Relaxed point defects in MgGa2GeN4 (I-42m)

Each is one defect in a periodic cell, named by the atoms that it adds and removes. Nearby atoms may have rearranged, and its site needn't be the most stable one. Unless it was free, the lattice is the bulk crystal's, which may come from another functional.

One interstitial Co atom (CoGa20Ge10Mg10N40, charge +3, atomic moments summing to 3.6 μB), loosely relaxed in r2SCAN:
81
Lattice="-4.5741 0 8.8146 -9.1482 4.5741 0 -6.8612 -6.8612 -4.4073" pbc="T T T"
N -8.09 -5.634 -3.306
N -10.22 -3.488 -3.291
Ga -11.449 0.004 -2.435
Ga -11.424 -4.607 -2.235
Ga -6.884 -4.584 -2.216
Ga -13.741 -2.3 -2.219
Ga -9.103 -2.319 -2.235
N -12.524 -3.397 -1.15
N -10.365 -5.777 -1.104
N -7.931 -3.353 -1.099
N -14.976 -1.257 -1.143
N -10.397 -1.212 -1.077
N -5.788 -1.225 -1.104
N -12.472 1.205 -1.066
N -7.897 1.248 -1.15
Mg -9.128 -4.598 0.008
Ge -11.437 -2.492 -0.002
Ge -16.027 -2.31 -0.002
Ge -6.86 -2.286 0.008
Mg -13.943 -0.012 0
Co -11.435 -0.023 0.005
Mg -8.928 0.011 -0.005
Mg -4.587 0.026 -0.013
Ge -6.839 2.302 -0.016
Ge -11.435 2.478 0.001
N -14.93 -3.357 1.096
N -10.349 -3.397 1.145
N -5.811 -3.337 1.145
N -17.067 -1.23 1.113
N -12.475 -1.214 1.078
N -7.91 -1.237 1.141
N -3.374 -1.174 1.136
N -10.399 1.207 1.07
N -5.8 1.218 1.098
N -7.937 3.34 1.096
Ga -11.452 -4.606 2.226
Ga -18.298 -2.284 2.204
Ga -13.771 -2.319 2.24
Ga -9.133 -2.299 2.214
Ga -4.583 -2.269 2.213
Ga -16.033 -0.003 2.218
Ga -6.834 0.003 2.212
Ga -2.285 0.036 2.226
Ga -9.104 2.303 2.235
Ga -11.419 0.003 2.441
N -10.22 -5.648 3.296
N -17.221 -3.502 3.279
N -12.65 -3.492 3.292
N -8.082 -3.508 3.311
N -14.783 -1.056 3.293
N -10.195 -1.104 3.339
N -5.628 -1.054 3.297
N -8.087 1.043 3.286
N -12.662 1.098 3.327
N -10.228 3.486 3.278
Mg -11.423 -6.841 4.417
Ge -13.728 -4.568 4.402
Ge -9.172 -4.574 4.386
Mg -16.01 -2.307 4.378
Mg -11.437 -2.315 4.438
Mg -6.858 -2.258 4.378
Ge -13.72 -0.003 4.41
Ge -9.124 -0.007 4.434
Ge -4.568 0.013 4.408
Mg -11.431 2.315 4.445
Mg -6.877 2.262 4.399
N -10.209 -3.524 5.54
N -17.252 -1.098 5.483
N -12.654 -1.059 5.529
N -8.064 -1.084 5.544
N -14.778 1.098 5.494
N -10.201 1.066 5.508
N -5.645 1.081 5.506
N -12.658 3.524 5.521
Ga -9.188 -2.268 6.585
Ga -11.408 0.009 6.595
Ga -6.859 0.04 6.594
Ga -13.705 2.312 6.602
Ga -9.146 2.286 6.608
N -5.774 -1.177 7.679
N -7.929 1.23 7.701

One interstitial Co atom (CoGa20Ge10Mg10N40, charge +1, atomic moments summing to 1.9 μB), loosely relaxed in r2SCAN:
81
Lattice="-4.5741 0 8.8146 -9.1482 4.5741 0 -6.8612 -6.8612 -4.4073" pbc="T T T"
N -8.082 -5.633 -3.308
N -10.231 -3.518 -3.298
Ga -11.445 -4.582 -2.205
Ga -6.888 -4.567 -2.219
Ga -13.736 -2.324 -2.236
Ga -9.177 -2.303 -2.207
Ga -11.424 0.003 -2.228
N -14.984 -1.265 -1.176
N -12.465 1.261 -1.174
N -10.374 -5.792 -1.115
N -12.517 -3.356 -1.114
N -7.958 -3.358 -1.126
N -10.385 -1.216 -1.115
N -5.786 -1.191 -1.135
N -7.935 1.22 -1.128
Mg -13.678 -0.048 -0.296
Ge -6.908 -2.234 -0.076
Mg -9.172 -4.567 -0.01
Ge -16.018 -2.299 -0.015
Ge -11.447 -2.29 -0.009
Mg -9.156 0.008 -0.022
Mg -4.574 0.02 -0.017
Mg -0.008 0.004 0.002
Ge -11.429 2.299 -0.018
Ge -6.868 2.275 -0.012
N -5.81 -3.319 0.925
N -14.953 -3.361 1.1
N -10.384 -3.347 1.11
N -17.137 -1.264 1.087
N -12.527 -1.203 1.12
N -7.941 -1.214 1.098
N -3.317 -1.167 1.088
N -10.367 1.227 1.092
N -5.798 1.217 1.103
N -7.938 3.341 1.087
Co -13.987 0.24 1.99
Ga -11.435 -4.579 2.207
Ga -13.723 -2.372 2.21
Ga -18.334 -2.32 2.211
Ga -9.156 -2.285 2.19
Ga -4.503 -2.104 2.234
Ga -16.202 -0.092 2.249
Ga -11.358 -0.002 2.201
Ga -6.878 0.014 2.186
Ga -2.263 0.032 2.208
Ga -9.153 2.291 2.192
N -10.221 -5.647 3.298
N -17.237 -3.514 3.289
N -12.639 -3.523 3.311
N -8.117 -3.505 3.313
N -10.2 -1.083 3.303
N -5.657 -1.034 3.302
N -12.611 1.033 3.345
N -8.087 1.074 3.28
N -10.226 3.498 3.287
N -14.764 -1.124 3.36
Ge -13.732 -4.58 4.405
Ge -9.179 -4.581 4.429
Mg -16.033 -2.317 4.426
Mg -11.433 -2.287 4.414
Mg -6.855 -2.293 4.388
Ge -9.138 0.007 4.399
Ge -4.579 0.025 4.419
Mg -11.423 2.297 4.422
Mg -6.871 2.281 4.398
Ge -13.703 -0.019 4.507
N -10.221 -3.5 5.537
N -17.238 -1.07 5.523
N -8.065 -1.058 5.496
N -14.79 1.078 5.519
N -10.21 1.072 5.506
N -5.648 1.083 5.52
N -12.675 3.498 5.506
N -12.636 -1.094 5.562
Ga -9.141 -2.253 6.586
Ga -11.424 0.022 6.603
Ga -6.86 0.005 6.605
Ga -13.732 2.3 6.617
Ga -9.154 2.282 6.607
N -5.789 -1.204 7.7
N -7.93 1.226 7.69

One interstitial Co atom (CoGa20Ge10Mg10N40, charge -1), loosely relaxed in r2SCAN:
81
Lattice="-4.5741 0 8.8146 -9.1482 4.5741 0 -6.8612 -6.8612 -4.4073" pbc="T T T"
Mg -16.004 -2.283 -4.403
N -8.071 -5.642 -3.302
N -10.214 -3.538 -3.298
Ga -11.432 -4.614 -2.224
Ga -6.86 -4.567 -2.214
Ga -13.731 -2.299 -2.201
Ga -9.153 -2.315 -2.208
Ga -11.454 -0.007 -2.178
N -12.498 -3.395 -1.151
N -10.365 -5.813 -1.124
N -7.942 -3.371 -1.13
N -14.939 -1.217 -1.13
N -10.366 -1.249 -1.138
N -5.778 -1.205 -1.131
N -12.513 1.234 -1.119
N -7.923 1.221 -1.115
Mg -9.148 -4.59 -0.03
Ge -15.995 -2.279 -0.009
Ge -11.42 -2.331 -0.039
Ge -6.872 -2.278 -0.041
Mg -13.718 0 -0.037
Mg -9.156 -0.013 -0.044
Mg -4.57 0.009 -0.032
Ge -11.44 2.295 -0.011
Ge -6.865 2.276 -0.005
N -5.829 -3.329 1.039
N -12.466 -1.269 1.028
N -14.931 -3.381 1.065
N -10.351 -3.385 1.092
N -17.109 -1.233 1.071
N -7.945 -1.216 1.083
N -3.349 -1.178 1.068
N -10.342 1.221 1.056
N -5.796 1.198 1.09
N -7.926 3.349 1.103
Ga -11.424 -4.583 2.197
Ga -18.289 -2.281 2.209
Ga -13.721 -2.318 2.194
Ga -9.153 -2.289 2.184
Ga -4.564 -2.218 2.193
Ga -16.079 -0.01 2.199
Ga -11.406 0.008 2.184
Ga -6.88 -0.007 2.184
Ga -2.277 -0.009 2.19
Ga -9.16 2.28 2.186
Co -13.765 0.051 2.526
N -10.21 -5.646 3.302
N -17.24 -3.527 3.286
N -12.635 -3.525 3.29
N -8.108 -3.495 3.296
N -14.968 -1.246 3.298
N -10.202 -1.074 3.281
N -5.66 -1.041 3.29
N -8.087 1.066 3.274
N -12.474 1.257 3.303
N -10.191 3.523 3.275
Ge -13.711 -4.58 4.395
Ge -9.158 -4.563 4.412
Mg -6.814 -2.336 4.38
Mg -11.465 -2.247 4.382
Ge -9.139 -0.008 4.393
Ge -4.574 -0.004 4.404
Mg -6.856 2.27 4.379
Mg -16.066 -2.339 4.459
Ge -13.708 0.006 4.546
Mg -11.369 2.35 4.455
N -10.233 -3.486 5.505
N -17.252 -1.061 5.538
N -8.055 -1.082 5.492
N -10.184 1.066 5.523
N -5.638 1.071 5.51
N -12.658 3.521 5.535
N -12.629 -1.082 5.604
N -14.799 1.081 5.62
Ga -9.145 -2.278 6.591
Ga -11.408 0.019 6.619
Ga -6.857 -0.002 6.596
Ga -13.717 2.313 6.64
Ga -9.126 2.301 6.603
N -5.793 -1.194 7.711
N -7.918 1.224 7.686

One interstitial Co atom (CoGa20Ge10Mg10N40, atomic moments summing to 1 μB), loosely relaxed in r2SCAN:
81
Lattice="-4.5741 0 8.8146 -9.1482 4.5741 0 -6.8612 -6.8612 -4.4073" pbc="T T T"
N -8.046 -5.613 -3.314
N -10.214 -3.513 -3.323
Ga -11.417 -4.585 -2.231
Ga -6.851 -4.554 -2.206
Ga -13.708 -2.322 -2.243
Ga -9.156 -2.295 -2.231
Ga -11.415 0.007 -2.216
N -7.957 -3.347 -1.157
N -14.945 -1.272 -1.185
N -12.462 1.254 -1.156
N -10.339 -5.772 -1.12
N -12.486 -3.375 -1.143
N -10.356 -1.221 -1.132
N -5.766 -1.204 -1.128
N -7.914 1.223 -1.133
Mg -13.663 -0.058 -0.204
Ge -6.877 -2.28 -0.066
Mg -13.707 -4.569 -0.014
Mg -9.126 -4.563 -0.017
Ge -15.987 -2.286 -0.015
Ge -11.411 -2.31 -0.035
Mg -9.136 0.003 -0.026
Mg -4.553 0.023 -0.034
Ge -11.423 2.302 -0.011
Ge -6.846 2.282 -0.025
N -5.906 -3.545 0.811
N -10.34 -3.356 1.095
N -14.92 -3.348 1.096
N -17.113 -1.264 1.091
N -12.479 -1.24 1.066
N -7.908 -1.211 1.094
N -3.285 -1.125 1.086
N -10.353 1.228 1.085
N -5.776 1.219 1.082
N -7.92 3.34 1.078
Co -13.981 0.459 2.146
Ga -11.403 -4.554 2.211
Ga -18.304 -2.303 2.212
Ga -13.685 -2.312 2.188
Ga -9.141 -2.269 2.182
Ga -16.164 -0.029 2.208
Ga -11.397 -0.001 2.177
Ga -6.863 0.036 2.178
Ga -2.226 0.053 2.205
Ga -9.144 2.294 2.186
Ga -4.453 -2.028 2.287
N -10.201 -5.641 3.3
N -17.212 -3.506 3.284
N -12.614 -3.497 3.3
N -8.116 -3.49 3.305
N -14.738 -1.105 3.331
N -10.191 -1.068 3.284
N -5.642 -0.955 3.32
N -8.074 1.089 3.279
N -10.201 3.51 3.287
N -12.528 1.047 3.403
Mg -6.804 -2.301 4.344
Mg -11.423 -6.851 4.406
Ge -13.698 -4.564 4.392
Ge -9.156 -4.567 4.423
Mg -15.998 -2.29 4.4
Mg -11.414 -2.268 4.41
Ge -9.123 0.006 4.39
Ge -4.549 0.066 4.431
Mg -11.382 2.314 4.447
Ge -13.694 0.02 4.498
N -10.202 -3.489 5.529
N -17.215 -1.065 5.513
N -12.626 -1.079 5.548
N -8.038 -1.066 5.481
N -14.782 1.089 5.546
N -10.173 1.071 5.523
N -5.624 1.11 5.535
N -12.656 3.518 5.515
Ga -9.118 -2.26 6.588
Ga -11.405 0.012 6.602
Ga -6.841 0.008 6.595
Ga -13.717 2.311 6.619
Ga -9.117 2.298 6.604
N -5.778 -1.197 7.702
N -7.9 1.233 7.685

One interstitial Co atom (CoGa20Ge10Mg10N40, charge +2, atomic moments summing to 2.8 μB), loosely relaxed in r2SCAN:
81
Lattice="-4.5741 0 8.8146 -9.1482 4.5741 0 -6.8612 -6.8612 -4.4073" pbc="T T T"
N -8.1 -5.643 -3.307
N -10.228 -3.498 -3.302
Ga -11.448 -4.579 -2.217
Ga -6.905 -4.576 -2.231
Ga -13.732 -2.317 -2.24
Ga -9.162 -2.309 -2.193
Ga -11.425 0.007 -2.216
N -14.999 -1.269 -1.177
N -12.467 1.273 -1.167
N -10.383 -5.79 -1.122
N -12.519 -3.355 -1.122
N -7.942 -3.369 -1.104
N -10.373 -1.211 -1.114
N -5.786 -1.217 -1.109
N -7.929 1.224 -1.126
Mg -13.739 0.005 -0.37
Mg -9.182 -4.576 -0.011
Ge -16.035 -2.301 -0.02
Ge -11.431 -2.305 -0.04
Ge -6.882 -2.272 -0.037
Mg -9.132 0.004 -0.023
Mg -4.577 0.022 -0.015
Ge -11.427 2.311 -0.019
Ge -6.865 2.285 -0.013
N -14.971 -3.38 1.085
N -5.804 -3.359 1.104
N -10.391 -3.339 1.111
N -17.114 -1.238 1.092
N -12.517 -1.214 1.093
N -7.925 -1.232 1.105
N -3.346 -1.194 1.092
N -10.347 1.239 1.082
N -5.802 1.22 1.101
N -7.934 3.353 1.085
Co -13.73 -0.007 1.966
Ga -11.433 -4.584 2.203
Ga -13.736 -2.464 2.203
Ga -18.325 -2.304 2.207
Ga -9.156 -2.285 2.191
Ga -4.583 -2.114 2.203
Ga -16.19 -0.007 2.209
Ga -11.271 0.011 2.198
Ga -6.882 0.021 2.188
Ga -2.288 0.017 2.206
Ga -9.14 2.311 2.191
N -10.217 -5.637 3.296
N -17.235 -3.502 3.286
N -12.64 -3.529 3.321
N -8.115 -3.484 3.322
N -14.779 -1.05 3.299
N -10.198 -1.083 3.314
N -5.675 -1.032 3.311
N -12.679 1.047 3.289
N -8.098 1.076 3.276
N -10.239 3.495 3.284
Mg -11.44 -6.848 4.408
Ge -13.747 -4.587 4.412
Ge -9.175 -4.575 4.427
Mg -16.033 -2.297 4.411
Mg -11.434 -2.291 4.418
Mg -6.87 -2.271 4.414
Ge -9.137 0.018 4.409
Ge -4.583 0.026 4.416
Mg -11.442 2.298 4.409
Mg -6.87 2.273 4.383
Ge -13.719 -0.001 4.541
N -10.223 -3.502 5.544
N -17.23 -1.059 5.524
N -8.074 -1.043 5.51
N -14.798 1.095 5.537
N -10.236 1.065 5.504
N -5.65 1.086 5.519
N -12.67 3.506 5.504
N -12.642 -1.09 5.556
Ga -9.144 -2.244 6.582
Ga -11.425 0.009 6.624
Ga -6.86 0.016 6.611
Ga -13.723 2.318 6.629
Ga -9.177 2.275 6.607
N -5.79 -1.194 7.704
N -7.942 1.23 7.688

One interstitial Co atom (CoGa20Ge10Mg10N40, charge +4, atomic moments summing to 4.4 μB), loosely relaxed in r2SCAN:
81
Lattice="-4.5741 0 8.8146 -9.1482 4.5741 0 -6.8612 -6.8612 -4.4073" pbc="T T T"
N -8.091 -5.636 -3.308
N -10.22 -3.485 -3.29
Ga -11.421 -4.607 -2.239
Ga -6.887 -4.586 -2.214
Ga -13.747 -2.298 -2.223
Ga -9.094 -2.326 -2.24
N -12.525 -3.391 -1.151
N -7.895 1.25 -1.151
N -10.366 -5.778 -1.105
N -7.934 -3.353 -1.096
N -14.979 -1.26 -1.144
N -10.408 -1.191 -1.073
N -5.785 -1.226 -1.101
N -12.466 1.182 -1.066
Mg -9.128 -4.6 0.008
Ge -11.436 -2.504 -0.001
Ge -16.028 -2.312 -0.003
Ge -6.86 -2.287 0.009
Mg -13.958 -0.014 0.003
Co -11.438 -0.011 0.001
Mg -8.915 0.011 -0.005
Mg -4.589 0.029 -0.013
Ge -6.838 2.303 -0.016
Ge -11.434 2.492 0.004
N -14.93 -3.359 1.094
N -10.348 -3.391 1.149
N -5.814 -3.336 1.148
N -17.067 -1.233 1.113
N -12.463 -1.191 1.074
N -7.909 -1.238 1.142
N -3.374 -1.18 1.138
N -10.405 1.184 1.069
N -5.8 1.222 1.099
N -7.94 3.34 1.093
Ga -11.456 -4.608 2.227
Ga -18.297 -2.285 2.202
Ga -13.779 -2.328 2.246
Ga -9.125 -2.295 2.219
Ga -4.591 -2.272 2.218
Ga -16.035 -0.003 2.217
Ga -6.831 0.003 2.21
Ga -2.281 0.039 2.231
Ga -9.093 2.311 2.245
Ga -11.418 0.006 2.466
N -10.221 -5.647 3.291
N -17.222 -3.502 3.277
N -12.65 -3.492 3.291
N -8.082 -3.511 3.312
N -14.779 -1.054 3.288
N -10.193 -1.106 3.344
N -5.628 -1.052 3.296
N -8.089 1.041 3.283
N -12.662 1.103 3.331
N -10.229 3.484 3.275
Mg -11.423 -6.839 4.416
Ge -13.729 -4.567 4.405
Ge -9.172 -4.575 4.383
Mg -16.008 -2.31 4.373
Mg -11.437 -2.318 4.443
Mg -6.858 -2.255 4.374
Ge -13.717 -0.005 4.41
Ge -9.123 -0.006 4.438
Ge -4.568 0.012 4.407
Mg -11.429 2.319 4.45
Mg -6.877 2.26 4.399
N -10.206 -3.53 5.544
N -17.253 -1.103 5.478
N -12.655 -1.056 5.534
N -8.062 -1.086 5.544
N -14.775 1.1 5.49
N -10.201 1.067 5.509
N -5.644 1.08 5.506
N -12.66 3.526 5.522
Ga -16.021 0.001 6.352
Ga -9.198 -2.26 6.576
Ga -11.404 0.011 6.597
Ga -6.864 0.043 6.591
Ga -13.698 2.307 6.597
Ga -9.147 2.285 6.61
N -5.775 -1.185 7.674
N -7.926 1.231 7.702

One interstitial Fe atom (FeGa20Ge10Mg10N40, charge +2, atomic moments summing to 3.7 μB), relaxed in r2SCAN:
81
Lattice="-4.5741 0 8.8146 -9.1482 4.5741 0 -6.8612 -6.8612 -4.4073" pbc="T T T"
Mg -6.848 -6.846 -4.398
N -8.088 -5.64 -3.306
N -10.215 -3.499 -3.295
Ga -11.438 0.004 -2.386
Ga -11.424 -4.603 -2.232
Ga -6.88 -4.585 -2.218
Ga -13.731 -2.297 -2.213
Ga -9.112 -2.318 -2.223
N -7.894 1.25 -1.151
N -10.363 -5.778 -1.102
N -12.519 -3.4 -1.148
N -7.922 -3.361 -1.1
N -14.977 -1.256 -1.143
N -10.351 -1.251 -1.08
N -5.799 -1.219 -1.107
N -12.518 1.248 -1.077
Mg -9.127 -4.593 0.009
Ge -11.433 -2.471 -0.001
Ge -16.026 -2.309 -0.001
Ge -6.86 -2.287 0.008
Mg -13.94 -0.011 0.001
Fe -11.436 -0.006 0.004
Mg -8.931 0.009 -0.005
Mg -4.589 0.02 -0.014
Ge -6.84 2.303 -0.013
Ge -11.436 2.467 -0.001
N -14.94 -3.363 1.1
N -10.348 -3.401 1.146
N -5.816 -3.338 1.15
N -12.518 -1.256 1.081
N -17.068 -1.228 1.116
N -7.905 -1.237 1.146
N -3.374 -1.17 1.138
N -10.354 1.249 1.076
N -5.798 1.216 1.098
N -7.926 3.35 1.099
Ga -11.448 -4.604 2.226
Ga -18.295 -2.285 2.206
Ga -13.759 -2.317 2.227
Ga -9.138 -2.298 2.212
Ga -4.58 -2.272 2.211
Ga -16.031 -0.003 2.224
Ga -6.835 0.003 2.216
Ga -2.284 0.032 2.227
Ga -9.113 2.307 2.223
Ga -11.428 -0.002 2.391
N -10.216 -5.649 3.3
N -17.217 -3.501 3.284
N -12.654 -3.503 3.295
N -8.084 -3.507 3.314
N -14.787 -1.062 3.297
N -10.201 -1.096 3.327
N -5.628 -1.057 3.302
N -12.661 1.09 3.32
N -8.083 1.053 3.286
N -10.227 3.491 3.285
Ge -13.729 -4.575 4.401
Ge -9.166 -4.574 4.396
Mg -16.006 -2.304 4.39
Mg -11.439 -2.311 4.427
Mg -6.859 -2.263 4.387
Ge -13.72 -0.006 4.409
Ge -9.13 -0.002 4.42
Ge -4.567 0.013 4.41
Mg -11.434 2.309 4.433
Mg -6.876 2.27 4.401
N -10.215 -3.519 5.533
N -17.242 -1.089 5.494
N -12.653 -1.065 5.522
N -8.073 -1.076 5.53
N -14.777 1.094 5.498
N -10.207 1.066 5.505
N -5.644 1.082 5.506
N -12.655 3.522 5.52
Ga -9.183 -2.267 6.59
Ga -11.415 0.006 6.591
Ga -6.863 0.035 6.588
Ga -13.709 2.309 6.605
Ga -9.15 2.284 6.606
N -5.776 -1.171 7.674
N -7.933 1.224 7.698

One interstitial Fe atom (FeGa20Ge10Mg10N40, charge +4, atomic moments summing to 3.7 μB), loosely relaxed in r2SCAN:
81
Lattice="-4.5741 0 8.8146 -9.1482 4.5741 0 -6.8612 -6.8612 -4.4073" pbc="T T T"
N -8.098 -5.632 -3.302
N -10.225 -3.491 -3.289
Ga -11.446 -4.579 -2.21
Ga -6.9 -4.574 -2.231
Ga -13.732 -2.313 -2.239
Ga -9.162 -2.315 -2.175
Ga -11.43 0.013 -2.205
N -14.998 -1.265 -1.177
N -12.463 1.284 -1.166
N -10.384 -5.787 -1.118
N -7.934 -3.371 -1.09
N -12.523 -3.345 -1.113
N -10.374 -1.2 -1.102
N -5.775 -1.218 -1.1
N -7.922 1.231 -1.126
Mg -13.741 0.016 -0.393
Mg -9.192 -4.573 -0.009
Ge -16.032 -2.295 -0.024
Ge -11.428 -2.303 -0.045
Ge -6.877 -2.266 -0.041
Mg -9.116 0.006 -0.022
Mg -4.568 0.033 -0.017
Ge -11.424 2.318 -0.022
Ge -6.863 2.289 -0.009
N -14.976 -3.384 1.079
N -5.751 -3.393 1.113
N -10.404 -3.32 1.121
N -17.122 -1.24 1.09
N -12.568 -1.166 1.103
N -7.907 -1.239 1.113
N -3.335 -1.178 1.092
N -5.8 1.229 1.108
N -10.334 1.254 1.074
N -7.929 3.361 1.088
Fe -13.736 -0.008 2.052
Ga -11.429 -4.587 2.209
Ga -13.737 -2.516 2.195
Ga -18.329 -2.307 2.215
Ga -9.155 -2.277 2.191
Ga -4.574 -2.06 2.199
Ga -16.245 -0.008 2.208
Ga -11.218 0.026 2.19
Ga -6.878 0.027 2.192
Ga -2.278 0.028 2.21
Ga -9.134 2.322 2.193
N -10.212 -5.63 3.299
N -17.233 -3.498 3.288
N -12.635 -3.523 3.327
N -8.117 -3.474 3.327
N -10.198 -1.08 3.313
N -14.769 -1.044 3.283
N -5.675 -1.027 3.315
N -12.682 1.049 3.274
N -8.101 1.078 3.27
N -10.237 3.503 3.284
Mg -11.438 -6.843 4.413
Ge -13.746 -4.584 4.42
Ge -9.176 -4.571 4.436
Mg -16.042 -2.31 4.43
Mg -11.427 -2.29 4.421
Mg -6.869 -2.263 4.418
Ge -9.132 0.022 4.411
Ge -4.582 0.031 4.424
Mg -11.429 2.312 4.424
Mg -6.871 2.263 4.376
Ge -13.709 0.003 4.596
N -17.225 -1.051 5.528
N -8.071 -1.032 5.512
N -14.798 1.104 5.544
N -10.238 1.064 5.506
N -5.648 1.094 5.524
N -12.671 3.509 5.508
N -10.219 -3.495 5.551
N -12.634 -1.095 5.572
Ga -9.134 -2.238 6.579
Ga -11.412 0.013 6.638
Ga -6.858 0.023 6.615
Ga -13.718 2.328 6.643
Ga -9.183 2.273 6.608
N -5.788 -1.183 7.706
N -7.94 1.246 7.688

One interstitial Fe atom (FeGa20Ge10Mg10N40, atomic moments summing to 1.9 μB), loosely relaxed in r2SCAN:
81
Lattice="-4.5741 0 8.8146 -9.1482 4.5741 0 -6.8612 -6.8612 -4.4073" pbc="T T T"
N -8.064 -5.633 -3.299
N -10.226 -3.536 -3.294
Ga -11.432 -4.596 -2.201
Ga -6.872 -4.566 -2.202
Ga -13.726 -2.333 -2.228
Ga -9.173 -2.301 -2.22
Ga -11.421 -0.003 -2.216
N -14.965 -1.276 -1.172
N -12.462 1.249 -1.161
N -10.353 -5.789 -1.102
N -12.504 -3.373 -1.115
N -7.967 -3.355 -1.144
N -10.379 -1.229 -1.113
N -5.78 -1.192 -1.142
N -7.927 1.211 -1.124
Mg -13.671 -0.058 -0.237
Ge -6.898 -2.253 -0.08
Mg -9.143 -4.569 -0.003
Ge -16.003 -2.296 -0.002
Ge -11.434 -2.306 -0.001
Mg -9.149 -0.005 -0.021
Mg -4.567 0.01 -0.018
Ge -11.432 2.292 -0.004
Ge -6.86 2.264 -0.01
Mg -9.151 4.568 0.013
N -5.852 -3.417 0.821
N -14.937 -3.366 1.104
N -10.363 -3.365 1.113
N -17.132 -1.276 1.1
N -12.505 -1.226 1.115
N -7.929 -1.22 1.102
N -3.301 -1.149 1.098
N -10.355 1.221 1.092
N -5.787 1.209 1.103
N -7.929 3.33 1.092
Fe -14.024 0.36 2.081
Ga -11.421 -4.579 2.222
Ga -18.321 -2.322 2.221
Ga -13.716 -2.349 2.217
Ga -9.147 -2.293 2.195
Ga -11.368 -0.002 2.205
Ga -6.87 0.012 2.19
Ga -2.247 0.033 2.219
Ga -9.15 2.285 2.199
Ga -4.483 -2.092 2.263
Ga -16.178 -0.082 2.251
N -10.216 -5.661 3.312
N -17.229 -3.524 3.296
N -12.625 -3.524 3.315
N -8.13 -3.516 3.322
N -10.186 -1.091 3.302
N -5.644 -0.996 3.317
N -8.079 1.073 3.287
N -10.212 3.499 3.297
N -14.754 -1.182 3.393
N -12.52 1.018 3.407
Ge -13.716 -4.582 4.409
Ge -9.177 -4.586 4.438
Mg -16.027 -2.327 4.439
Mg -11.431 -2.28 4.42
Mg -6.818 -2.321 4.352
Ge -9.126 -0.006 4.403
Ge -4.564 0.035 4.435
Mg -6.86 2.276 4.406
Ge -13.712 -0.002 4.483
Mg -11.395 2.299 4.451
N -10.217 -3.501 5.543
N -17.235 -1.077 5.532
N -8.042 -1.077 5.49
N -14.788 1.073 5.543
N -10.182 1.063 5.523
N -5.637 1.087 5.537
N -12.669 3.497 5.523
N -12.642 -1.089 5.557
Ga -9.128 -2.263 6.592
Ga -11.422 0.011 6.594
Ga -6.851 -0.006 6.608
Ga -13.731 2.291 6.625
Ga -9.134 2.281 6.614
N -5.785 -1.209 7.711
N -7.915 1.219 7.696

One interstitial Fe atom (FeGa20Ge10Mg10N40, charge -2), loosely relaxed in r2SCAN:
81
Lattice="-4.5741 0 8.8146 -9.1482 4.5741 0 -6.8612 -6.8612 -4.4073" pbc="T T T"
Mg -16.004 -2.282 -4.4
N -8.07 -5.644 -3.298
N -10.214 -3.546 -3.297
Ga -11.429 -4.624 -2.228
Ga -6.859 -4.562 -2.216
Ga -13.731 -2.297 -2.198
Ga -9.153 -2.317 -2.204
Ga -11.453 -0.009 -2.169
N -12.496 -3.408 -1.165
N -10.362 -5.816 -1.124
N -7.945 -3.376 -1.132
N -10.369 -1.263 -1.139
N -14.939 -1.215 -1.135
N -5.771 -1.202 -1.133
N -12.517 1.239 -1.12
N -7.92 1.224 -1.104
Mg -9.164 -0.016 -0.052
Mg -9.144 -4.591 -0.032
Ge -15.988 -2.275 -0.005
Ge -11.422 -2.343 -0.044
Ge -6.874 -2.274 -0.048
Mg -13.716 0.001 -0.032
Mg -4.57 0.007 -0.036
Ge -11.445 2.294 -0.004
Ge -6.865 2.278 -0.002
N -5.84 -3.322 1.008
N -12.465 -1.284 0.989
N -10.339 1.217 1.049
N -14.926 -3.388 1.055
N -10.347 -3.395 1.09
N -17.116 -1.232 1.062
N -7.952 -1.211 1.077
N -3.352 -1.167 1.061
N -5.795 1.195 1.085
N -7.928 3.35 1.106
Ga -11.422 -4.585 2.2
Ga -18.281 -2.274 2.212
Ga -13.718 -2.297 2.204
Ga -9.156 -2.288 2.185
Ga -4.564 -2.23 2.199
Ga -16.07 -0.008 2.204
Ga -11.438 0.01 2.198
Ga -6.883 -0.008 2.182
Ga -2.277 -0.016 2.192
Ga -9.17 2.276 2.186
Fe -13.759 0.045 2.505
N -10.209 -5.648 3.307
N -17.241 -3.53 3.289
N -12.633 -3.535 3.288
N -8.12 -3.494 3.294
N -15.02 -1.279 3.268
N -10.195 -1.071 3.279
N -5.662 -1.029 3.287
N -8.086 1.067 3.273
N -12.448 1.313 3.291
N -10.184 3.528 3.277
Ge -13.707 -4.582 4.394
Ge -9.161 -4.556 4.413
Mg -6.779 -2.371 4.365
Mg -11.497 -2.213 4.368
Ge -9.135 -0.011 4.392
Ge -4.572 -0.008 4.404
Mg -6.853 2.268 4.376
Mg -16.069 -2.34 4.464
Mg -11.361 2.357 4.465
Ge -13.696 0.005 4.552
N -10.245 -3.474 5.496
N -17.259 -1.057 5.543
N -8.042 -1.09 5.482
N -10.174 1.066 5.531
N -5.636 1.071 5.51
N -12.658 3.527 5.548
N -12.626 -1.081 5.654
N -14.795 1.078 5.662
Ga -9.145 -2.277 6.584
Ga -11.406 0.024 6.628
Ga -6.856 -0.006 6.594
Ga -9.117 2.309 6.603
Ga -13.718 2.313 6.651
N -5.795 -1.187 7.719
N -7.917 1.223 7.686
